Relaxed structures from a DFT study of acetic acid adsorbed on bare Ru(0001)

They can include metastable forms and reference structures, such as a clean host or a free molecule. Learned potentials proposed many of the starting structures, and made any amorphous part.

A slab (C2H4O2Ru64), relaxed in r2SCAN+rVV10 with the first 32 atoms held:
72
Lattice="10.788 0 0 -5.394 9.3427 0 0 0 27" pbc="T T F"
Ru 0 1.557 5
Ru 2.697 1.557 5
Ru 5.394 1.557 5
Ru 8.091 1.557 5
Ru -1.349 3.893 5
Ru 1.349 3.893 5
Ru 4.045 3.893 5
Ru 6.743 3.893 5
Ru -2.697 6.229 5
Ru 0 6.229 5
Ru 2.697 6.229 5
Ru 5.394 6.229 5
Ru -4.045 8.564 5
Ru -1.349 8.564 5
Ru 1.349 8.564 5
Ru 4.045 8.564 5
Ru 1.349 0.779 7.126
Ru 4.045 0.779 7.126
Ru 6.743 0.779 7.126
Ru 9.44 0.779 7.126
Ru 0 3.114 7.126
Ru 2.697 3.114 7.126
Ru 5.394 3.114 7.126
Ru 8.091 3.114 7.126
Ru -1.349 5.45 7.126
Ru 1.349 5.45 7.126
Ru 4.045 5.45 7.126
Ru 6.743 5.45 7.126
Ru -2.697 7.786 7.126
Ru 0 7.786 7.126
Ru 2.697 7.786 7.126
Ru 5.394 7.786 7.126
Ru 0.012 1.553 9.248
Ru 5.402 1.552 9.246
Ru 1.356 3.888 9.236
Ru 4.054 3.886 9.247
Ru 6.753 3.888 9.242
Ru -2.689 6.225 9.25
Ru 0.01 6.224 9.248
Ru 2.704 6.225 9.245
Ru -4.035 8.561 9.248
Ru -1.341 8.557 9.237
Ru 1.358 8.557 9.246
Ru 4.056 8.559 9.241
Ru 8.102 1.55 9.253
Ru 2.707 1.554 9.257
Ru -1.338 3.887 9.251
Ru 5.403 6.226 9.252
Ru 4.08 0.772 11.291
Ru 6.741 0.772 11.298
Ru 9.418 0.783 11.288
Ru -0.006 3.133 11.29
Ru 2.715 3.142 11.292
Ru 5.395 3.109 11.298
Ru 8.099 3.11 11.296
Ru -1.341 5.45 11.299
Ru 1.355 5.438 11.299
Ru 4.045 5.444 11.297
Ru 6.747 5.45 11.296
Ru -2.68 7.761 11.291
Ru -0.001 7.789 11.299
Ru 2.704 7.785 11.296
Ru 5.392 7.754 11.288
Ru 1.353 0.776 11.352
H 3.081 1.778 13.381
O 1.054 0.604 13.472
C 1.715 0.992 14.442
O 2.847 1.643 14.35
H 0.408 0.07 15.835
C 1.25 0.755 15.836
H 0.948 1.71 16.27
H 2.07 0.366 16.44

A slab (C2H4O2Ru64), relaxed in r2SCAN+rVV10 with the first 32 atoms held:
72
Lattice="10.788 0 0 -5.394 9.3427 0 0 0 27" pbc="T T F"
Ru 0 1.557 5
Ru 2.697 1.557 5
Ru 5.394 1.557 5
Ru 8.091 1.557 5
Ru -1.349 3.893 5
Ru 1.349 3.893 5
Ru 4.045 3.893 5
Ru 6.743 3.893 5
Ru -2.697 6.229 5
Ru 0 6.229 5
Ru 2.697 6.229 5
Ru 5.394 6.229 5
Ru -4.045 8.564 5
Ru -1.349 8.564 5
Ru 1.349 8.564 5
Ru 4.045 8.564 5
Ru 1.349 0.779 7.126
Ru 4.045 0.779 7.126
Ru 6.743 0.779 7.126
Ru 9.44 0.779 7.126
Ru 0 3.114 7.126
Ru 2.697 3.114 7.126
Ru 5.394 3.114 7.126
Ru 8.091 3.114 7.126
Ru -1.349 5.45 7.126
Ru 1.349 5.45 7.126
Ru 4.045 5.45 7.126
Ru 6.743 5.45 7.126
Ru -2.697 7.786 7.126
Ru 0 7.786 7.126
Ru 2.697 7.786 7.126
Ru 5.394 7.786 7.126
Ru 8.102 1.547 9.243
Ru 0.005 1.556 9.238
Ru 2.708 1.554 9.247
Ru -1.339 3.896 9.226
Ru 1.357 3.894 9.23
Ru 0.008 6.223 9.244
Ru 2.706 6.227 9.247
Ru 5.404 6.227 9.25
Ru -1.344 8.56 9.245
Ru 1.358 8.556 9.245
Ru 4.048 8.555 9.239
Ru 5.401 1.553 9.252
Ru 4.066 3.89 9.252
Ru 6.748 3.89 9.269
Ru -2.688 6.227 9.252
Ru -4.034 8.562 9.257
Ru 1.358 0.792 11.322
Ru 4.062 0.773 11.293
Ru 6.711 0.762 11.291
Ru 9.406 0.804 11.316
Ru 0.025 3.117 11.327
Ru 2.732 3.138 11.283
Ru 5.392 3.11 11.302
Ru 8.079 3.096 11.303
Ru -1.342 5.466 11.291
Ru 1.354 5.456 11.293
Ru 4.05 5.454 11.298
Ru 6.739 5.474 11.301
Ru -2.68 7.765 11.303
Ru -0.006 7.782 11.3
Ru 2.694 7.768 11.293
Ru 5.394 7.752 11.286
O 9.477 1.615 13.208
C -0.14 2.283 13.278
O 0.971 1.284 13.415
H 0.594 0.52 13.882
H -0.816 4.008 14.341
C -0.05 3.239 14.442
H 0.93 3.713 14.473
H -0.221 2.692 15.377

A slab (C2H4O2Ru64), relaxed in r2SCAN+rVV10 with the first 32 atoms held:
72
Lattice="10.788 0 0 -5.394 9.3427 0 0 0 27" pbc="T T F"
Ru 0 1.557 5
Ru 2.697 1.557 5
Ru 5.394 1.557 5
Ru 8.091 1.557 5
Ru -1.349 3.893 5
Ru 1.349 3.893 5
Ru 4.045 3.893 5
Ru 6.743 3.893 5
Ru -2.697 6.229 5
Ru 0 6.229 5
Ru 2.697 6.229 5
Ru 5.394 6.229 5
Ru -4.045 8.564 5
Ru -1.349 8.564 5
Ru 1.349 8.564 5
Ru 4.045 8.564 5
Ru 1.349 0.779 7.126
Ru 4.045 0.779 7.126
Ru 6.743 0.779 7.126
Ru 9.44 0.779 7.126
Ru 0 3.114 7.126
Ru 2.697 3.114 7.126
Ru 5.394 3.114 7.126
Ru 8.091 3.114 7.126
Ru -1.349 5.45 7.126
Ru 1.349 5.45 7.126
Ru 4.045 5.45 7.126
Ru 6.743 5.45 7.126
Ru -2.697 7.786 7.126
Ru 0 7.786 7.126
Ru 2.697 7.786 7.126
Ru 5.394 7.786 7.126
Ru 0.008 1.55 9.247
Ru 2.707 1.552 9.241
Ru 5.401 1.554 9.249
Ru 8.1 1.552 9.241
Ru -1.342 3.886 9.25
Ru 1.359 3.886 9.247
Ru 6.75 3.889 9.248
Ru -2.689 6.222 9.249
Ru 0.01 6.223 9.241
Ru 2.706 6.223 9.249
Ru 5.405 6.223 9.242
Ru -4.038 8.559 9.246
Ru -1.339 8.56 9.25
Ru 4.056 8.56 9.246
Ru 4.056 3.886 9.253
Ru 1.358 8.561 9.251
Ru 6.755 0.748 11.287
Ru 1.357 0.779 11.299
Ru 4.038 0.752 11.291
Ru 9.441 0.776 11.299
Ru 0.007 3.109 11.299
Ru 2.674 3.107 11.289
Ru 5.397 3.11 11.345
Ru 8.121 3.12 11.289
Ru -1.347 5.444 11.296
Ru 1.354 5.445 11.295
Ru 4.038 5.469 11.291
Ru 6.767 5.471 11.29
Ru -2.697 7.782 11.298
Ru 0.007 7.785 11.296
Ru 2.706 7.784 11.299
Ru 5.398 7.779 11.299
O 5.572 2.882 13.498
H 3.482 4.549 14.043
H 4.96 5.492 14.029
C 5.221 3.464 14.521
C 4.425 4.708 14.581
H 6.086 2.161 15.538
H 4.236 5.022 15.603
O 5.57 2.966 15.704

A slab (Ru64), relaxed in r2SCAN+rVV10 with the first 32 atoms held:
64
Lattice="10.788 0 0 -5.394 9.3427 0 0 0 23" pbc="T T F"
Ru 0 1.557 5
Ru 2.697 1.557 5
Ru 5.394 1.557 5
Ru 8.091 1.557 5
Ru -1.349 3.893 5
Ru 1.349 3.893 5
Ru 4.045 3.893 5
Ru 6.743 3.893 5
Ru -2.697 6.229 5
Ru 0 6.229 5
Ru 2.697 6.229 5
Ru 5.394 6.229 5
Ru -4.045 8.564 5
Ru -1.349 8.564 5
Ru 1.349 8.564 5
Ru 4.045 8.564 5
Ru 1.349 0.779 7.126
Ru 4.045 0.779 7.126
Ru 6.743 0.779 7.126
Ru 9.44 0.779 7.126
Ru 0 3.114 7.126
Ru 2.697 3.114 7.126
Ru 5.394 3.114 7.126
Ru 8.091 3.114 7.126
Ru -1.349 5.45 7.126
Ru 1.349 5.45 7.126
Ru 4.045 5.45 7.126
Ru 6.743 5.45 7.126
Ru -2.697 7.786 7.126
Ru 0 7.786 7.126
Ru 2.697 7.786 7.126
Ru 5.394 7.786 7.126
Ru 0.01 1.552 9.247
Ru 2.706 1.552 9.248
Ru 5.404 1.552 9.247
Ru 8.101 1.552 9.247
Ru -1.339 3.888 9.247
Ru 1.358 3.887 9.247
Ru 4.055 3.887 9.247
Ru 6.752 3.888 9.247
Ru -2.687 6.223 9.247
Ru 0.01 6.223 9.247
Ru 2.706 6.223 9.247
Ru 5.404 6.223 9.247
Ru -4.036 8.559 9.247
Ru -1.339 8.559 9.247
Ru 1.358 8.559 9.247
Ru 4.055 8.559 9.247
Ru 1.353 0.776 11.297
Ru 4.051 0.776 11.297
Ru 6.747 0.776 11.297
Ru 9.444 0.776 11.297
Ru 0.005 3.112 11.297
Ru 2.702 3.112 11.297
Ru 5.399 3.112 11.297
Ru 8.096 3.112 11.297
Ru -1.343 5.447 11.297
Ru 1.353 5.447 11.297
Ru 4.05 5.447 11.297
Ru 6.747 5.447 11.297
Ru -2.692 7.783 11.297
Ru 0.005 7.783 11.297
Ru 2.702 7.783 11.297
Ru 5.399 7.783 11.297

A slab (C2H4O2Ru64), relaxed in rev-vdW-DF2 with the first 32 atoms held:
72
Lattice="10.8452 0 0 -5.4226 9.3922 0 0 0 27.1431" pbc="T T F"
Ru 0 1.565 5.026
Ru 2.711 1.565 5.026
Ru 5.423 1.565 5.026
Ru 8.134 1.565 5.026
Ru -1.356 3.914 5.026
Ru 1.356 3.914 5.026
Ru 4.066 3.914 5.026
Ru 6.779 3.914 5.026
Ru -2.711 6.262 5.026
Ru 0 6.262 5.026
Ru 2.711 6.262 5.026
Ru 5.423 6.262 5.026
Ru -4.066 8.609 5.026
Ru -1.356 8.609 5.026
Ru 1.356 8.609 5.026
Ru 4.066 8.609 5.026
Ru 1.356 0.783 7.164
Ru 4.066 0.783 7.164
Ru 6.779 0.783 7.164
Ru 9.49 0.783 7.164
Ru 0 3.131 7.164
Ru 2.711 3.131 7.164
Ru 5.423 3.131 7.164
Ru 8.134 3.131 7.164
Ru -1.356 5.479 7.164
Ru 1.356 5.479 7.164
Ru 4.066 5.479 7.164
Ru 6.779 5.479 7.164
Ru -2.711 7.827 7.164
Ru 0 7.827 7.164
Ru 2.711 7.827 7.164
Ru 5.423 7.827 7.164
Ru 0.009 1.563 9.297
Ru 2.719 1.563 9.305
Ru 5.428 1.561 9.293
Ru 8.143 1.559 9.3
Ru -1.347 3.909 9.299
Ru 1.361 3.909 9.284
Ru 4.074 3.908 9.295
Ru 6.787 3.91 9.29
Ru -2.705 6.26 9.297
Ru 0.008 6.258 9.296
Ru 2.716 6.259 9.292
Ru 5.43 6.26 9.299
Ru -4.058 8.607 9.297
Ru -1.35 8.604 9.285
Ru 1.363 8.604 9.294
Ru 4.075 8.606 9.289
Ru 9.465 0.787 11.349
Ru 5.418 7.796 11.35
Ru 1.361 0.783 11.416
Ru 4.099 0.778 11.352
Ru 6.776 0.777 11.358
Ru 5.423 3.127 11.358
Ru 8.139 3.127 11.356
Ru -0.007 3.151 11.352
Ru 2.728 3.157 11.353
Ru -1.35 5.48 11.359
Ru 1.36 5.469 11.359
Ru 4.065 5.475 11.357
Ru 6.781 5.479 11.357
Ru -2.695 7.804 11.352
Ru -0.003 7.831 11.359
Ru 2.717 7.828 11.357
O 1.063 0.618 13.539
H 3.115 1.789 13.456
O 2.871 1.65 14.435
C 1.731 0.998 14.52
H 0.308 0.205 15.897
C 1.268 0.73 15.916
H 2.022 0.125 16.44
H 1.173 1.679 16.461

A slab (C2H4O2Ru64), relaxed in vdW-DF2 with the first 32 atoms held:
72
Lattice="11.1785 0 0 -5.5893 9.6809 0 0 0 27.9774" pbc="T T F"
Ru 0 1.613 5.181
Ru 2.795 1.613 5.181
Ru 5.589 1.613 5.181
Ru 8.384 1.613 5.181
Ru -1.398 4.034 5.181
Ru 1.398 4.034 5.181
Ru 4.191 4.034 5.181
Ru 6.987 4.034 5.181
Ru -2.795 6.455 5.181
Ru 0 6.455 5.181
Ru 2.795 6.455 5.181
Ru 5.589 6.455 5.181
Ru -4.191 8.874 5.181
Ru -1.398 8.874 5.181
Ru 1.398 8.874 5.181
Ru 4.191 8.874 5.181
Ru 1.398 0.807 7.384
Ru 4.191 0.807 7.384
Ru 6.987 0.807 7.384
Ru 9.782 0.807 7.384
Ru 0 3.227 7.384
Ru 2.795 3.227 7.384
Ru 5.589 3.227 7.384
Ru 8.384 3.227 7.384
Ru -1.398 5.647 7.384
Ru 1.398 5.647 7.384
Ru 4.191 5.647 7.384
Ru 6.987 5.647 7.384
Ru -2.795 8.068 7.384
Ru 0 8.068 7.384
Ru 2.795 8.068 7.384
Ru 5.589 8.068 7.384
Ru 0.01 1.61 9.585
Ru 2.8 1.61 9.594
Ru 5.594 1.61 9.579
Ru 8.393 1.608 9.585
Ru -1.39 4.029 9.584
Ru 1.402 4.03 9.569
Ru 4.198 4.029 9.58
Ru 6.995 4.031 9.575
Ru -2.789 6.452 9.582
Ru 0.008 6.451 9.581
Ru 2.799 6.452 9.578
Ru 5.596 6.453 9.584
Ru -4.184 8.874 9.585
Ru -1.393 8.869 9.57
Ru 1.404 8.869 9.579
Ru 4.2 8.871 9.574
Ru 4.227 0.803 11.698
Ru 6.984 0.801 11.704
Ru 9.753 0.812 11.695
Ru 5.588 3.223 11.704
Ru 8.391 3.223 11.703
Ru -0.01 3.25 11.698
Ru 2.815 3.256 11.7
Ru -1.391 5.649 11.705
Ru 1.401 5.635 11.706
Ru 4.19 5.644 11.703
Ru 6.989 5.649 11.703
Ru -2.777 8.042 11.698
Ru 5.582 8.033 11.696
Ru -0.004 8.073 11.706
Ru 2.802 8.069 11.704
Ru 1.405 0.809 11.769
O 1.127 0.661 14.011
H 3.201 1.835 13.996
O 2.934 1.692 14.949
C 1.769 1.034 15.006
H 0.363 0.211 16.388
C 1.286 0.783 16.412
H 1.122 1.738 16.914
H 2.052 0.243 16.973
